Relaxed structures: P63/mmc WS2(0001) on P42/mnm SnO2(100)

7 cells of WS2(0001) on 4 of SnO2(100), with [11-20] along [001]; the film is strained by +4.5% and −4.1% in the plane and +0.6% along its normal. The learned potential PET-MAD placed the film on the substrate, for up to three pairs of terminations. DFT then relaxed up to 6 Å on each side of the interface, with the rest of the substrate held and the rest of the film rigid, and the same atoms of each slab alone.

The interface (64 O, 56 S, 32 Sn and 28 W atoms), relaxed in r2SCAN+rVV10:
180
Lattice="3.2048 0 0 0 19.0078 0 0 0 57.6" pbc="T T F"
O 3.204 1.725 7.23
O 3.204 6.477 7.23
O 3.204 11.229 7.23
O 3.204 15.981 7.23
Sn 1.601 2.321 8.264
Sn 1.601 7.073 8.264
Sn 1.601 11.825 8.264
Sn 1.601 16.577 8.264
O 0 3.425 9.123
O 0 8.177 9.123
O 0 12.929 9.123
O 0 17.681 9.123
O 1.601 0.973 9.781
O 1.601 5.725 9.781
O 1.601 10.477 9.781
O 1.601 15.229 9.781
Sn 3.203 0.005 10.666
Sn 3.203 4.757 10.666
Sn 3.203 9.509 10.666
Sn 3.203 14.261 10.666
O 1.601 3.822 11.574
O 1.601 8.574 11.574
O 1.601 13.326 11.574
O 1.601 18.078 11.574
O 0 1.451 12.125
O 0 6.203 12.125
O 0 10.955 12.125
O 0 15.707 12.125
Sn 1.602 2.376 13.038
Sn 1.602 7.128 13.038
Sn 1.602 11.88 13.038
Sn 1.602 16.632 13.038
O 0 3.3 13.962
O 0 8.052 13.962
O 0 12.803 13.962
O 0 17.555 13.962
O 1.602 0.923 14.49
O 1.602 5.676 14.49
O 1.602 10.427 14.49
O 1.602 15.179 14.49
Sn 0 0 15.414
Sn 0 4.752 15.414
Sn 0 9.504 15.414
Sn 0 14.256 15.414
O 1.602 3.828 16.338
O 1.602 8.58 16.338
O 1.602 13.332 16.338
O 1.602 18.084 16.338
O 0 1.452 16.866
O 0 6.204 16.866
O 0 10.956 16.866
O 0 15.708 16.866
Sn 1.602 2.376 17.79
Sn 1.602 7.128 17.79
Sn 1.602 11.88 17.79
Sn 1.602 16.632 17.79
O 0 3.3 18.713
O 0 8.052 18.713
O 0 12.803 18.713
O 0 17.555 18.713
O 1.602 0.923 19.242
O 1.602 5.676 19.242
O 1.602 10.427 19.242
O 1.602 15.179 19.242
Sn 0 0 20.166
Sn 0 4.752 20.166
Sn 0 9.504 20.166
Sn 0 14.256 20.166
O 1.602 3.823 21.078
O 1.6 8.576 21.077
O 1.602 13.328 21.077
O 1.605 18.079 21.079
O 0.003 1.439 21.635
O 3.198 6.193 21.633
O 3.202 10.944 21.634
O 0.007 15.695 21.637
Sn 1.605 2.38 22.537
Sn 1.593 7.136 22.534
Sn 1.6 11.886 22.536
Sn 1.613 16.636 22.54
O 0.001 3.356 23.416
O 3.191 8.11 23.417
O 3.203 12.859 23.42
O 0.015 17.61 23.423
O 1.623 1.059 24.094
O 1.594 5.816 24.088
O 1.582 10.565 24.09
O 1.61 15.312 24.096
Sn 3.194 4.7 24.926
Sn 3.164 9.45 24.931
Sn 0.007 14.195 24.939
Sn 0.04 18.95 24.938
O 1.59 4.066 25.946
O 1.554 8.823 25.956
O 1.61 13.567 25.963
O 1.65 18.32 25.96
S 1.419 11.16 28.633
S 0.039 13.89 28.648
S 1.865 16.588 28.634
S 0.482 0.315 28.652
S 2.335 3.015 28.659
S 0.955 5.738 28.653
S 2.806 8.452 28.659
W 2.143 1.208 30.217
W 0.783 3.923 30.211
W 2.616 6.644 30.215
W 1.25 9.356 30.209
W 3.073 12.072 30.193
W 1.692 14.784 30.205
W 0.315 17.498 30.193
S 0.488 0.294 31.769
S 2.332 3.021 31.775
S 0.96 5.736 31.772
S 2.8 8.456 31.774
S 1.422 11.175 31.757
S 0.039 13.878 31.764
S 1.868 16.599 31.757
S 0.808 2.125 34.95
S 2.64 4.841 34.95
S 1.266 7.556 34.95
S 3.097 10.271 34.95
S 1.724 12.987 34.95
S 0.35 15.702 34.95
S 2.182 18.418 34.95
W 2.355 1.221 36.512
W 0.981 3.937 36.512
W 2.813 6.652 36.512
W 1.439 9.367 36.512
W 0.066 12.083 36.512
W 1.897 14.798 36.512
W 0.523 17.514 36.512
S 0.809 2.126 38.074
S 2.64 4.841 38.074
S 1.267 7.557 38.074
S 3.098 10.272 38.074
S 1.725 12.987 38.074
S 0.351 15.703 38.074
S 2.183 18.418 38.074
S 2.356 1.223 41.197
S 0.982 3.938 41.197
S 2.813 6.654 41.197
S 1.44 9.369 41.197
S 0.067 12.085 41.197
S 1.898 14.8 41.197
S 0.524 17.515 41.197
W 0.809 2.127 42.758
W 2.64 4.843 42.758
W 1.267 7.558 42.758
W 3.098 10.273 42.758
W 1.725 12.989 42.758
W 0.351 15.704 42.758
W 2.183 18.419 42.758
S 2.355 1.222 44.318
S 0.981 3.937 44.318
S 2.812 6.653 44.318
S 1.439 9.368 44.318
S 0.065 12.084 44.318
S 1.897 14.799 44.318
S 0.523 17.514 44.318
S 0.768 2.141 47.386
S 2.599 4.856 47.386
S 1.226 7.572 47.386
S 3.057 10.287 47.386
S 1.684 13.003 47.386
S 0.31 15.718 47.386
S 2.141 18.433 47.386
W 2.316 1.236 48.948
W 0.942 3.951 48.948
W 2.774 6.666 48.948
W 1.4 9.382 48.948
W 0.027 12.097 48.948
W 1.858 14.813 48.948
W 0.484 17.528 48.948
S 0.773 2.14 50.511
S 2.604 4.856 50.511
S 1.231 7.571 50.511
S 3.062 10.287 50.511
S 1.689 13.002 50.511
S 0.315 15.717 50.511
S 2.147 18.433 50.511

The strained slab of P63/mmc WS2(0001) alone (56 S and 28 W atoms), relaxed in r2SCAN+rVV10:
84
Lattice="3.2048 0 0 0 19.0078 0 0 0 35.84" pbc="T T F"
S 0.488 0.308 7.017
S 2.32 3.024 7.017
S 0.946 5.739 7.017
S 2.777 8.456 7.017
S 1.404 11.171 7.017
S 0.03 13.886 7.017
S 1.861 16.601 7.017
W 2.142 1.212 8.576
W 0.769 3.927 8.576
W 2.6 6.643 8.576
W 1.226 9.359 8.577
W 3.058 12.074 8.577
W 1.684 14.789 8.577
W 0.311 17.504 8.577
S 0.488 0.309 10.134
S 2.319 3.024 10.134
S 0.946 5.739 10.134
S 2.777 8.455 10.134
S 1.403 11.171 10.135
S 0.03 13.886 10.135
S 1.861 16.601 10.135
S 0.734 2.117 13.207
S 2.566 4.832 13.207
S 1.192 7.548 13.207
S 3.023 10.263 13.207
S 1.65 12.979 13.207
S 0.276 15.694 13.207
S 2.108 18.409 13.207
W 2.281 1.213 14.769
W 0.907 3.928 14.769
W 2.739 6.644 14.769
W 1.365 9.359 14.769
W 3.196 12.075 14.769
W 1.823 14.79 14.769
W 0.449 17.505 14.769
S 0.735 2.118 16.331
S 2.566 4.833 16.331
S 1.193 7.548 16.331
S 3.024 10.264 16.331
S 1.651 12.979 16.331
S 0.277 15.694 16.331
S 2.108 18.41 16.331
S 2.282 1.215 19.454
S 0.908 3.93 19.454
S 2.739 6.645 19.454
S 1.366 9.361 19.454
S 3.197 12.076 19.454
S 1.824 14.792 19.454
S 0.45 17.507 19.454
W 0.735 2.119 21.015
W 2.566 4.834 21.015
W 1.193 7.55 21.015
W 3.024 10.265 21.015
W 1.651 12.98 21.015
W 0.277 15.696 21.015
W 2.108 18.411 21.015
S 2.28 1.214 22.575
S 0.907 3.929 22.575
S 2.738 6.644 22.575
S 1.365 9.36 22.575
S 3.196 12.075 22.575
S 1.823 14.791 22.575
S 0.449 17.506 22.575
S 0.694 2.133 25.643
S 2.525 4.848 25.643
S 1.152 7.564 25.643
S 2.983 10.279 25.643
S 1.609 12.994 25.643
S 0.236 15.71 25.643
S 2.067 18.425 25.643
W 2.242 1.227 27.205
W 0.868 3.943 27.205
W 2.7 6.658 27.205
W 1.326 9.373 27.205
W 3.157 12.089 27.205
W 1.784 14.804 27.205
W 0.41 17.52 27.205
S 0.699 2.132 28.768
S 2.53 4.848 28.768
S 1.157 7.563 28.768
S 2.988 10.278 28.768
S 1.615 12.994 28.768
S 0.241 15.709 28.768
S 2.073 18.425 28.768
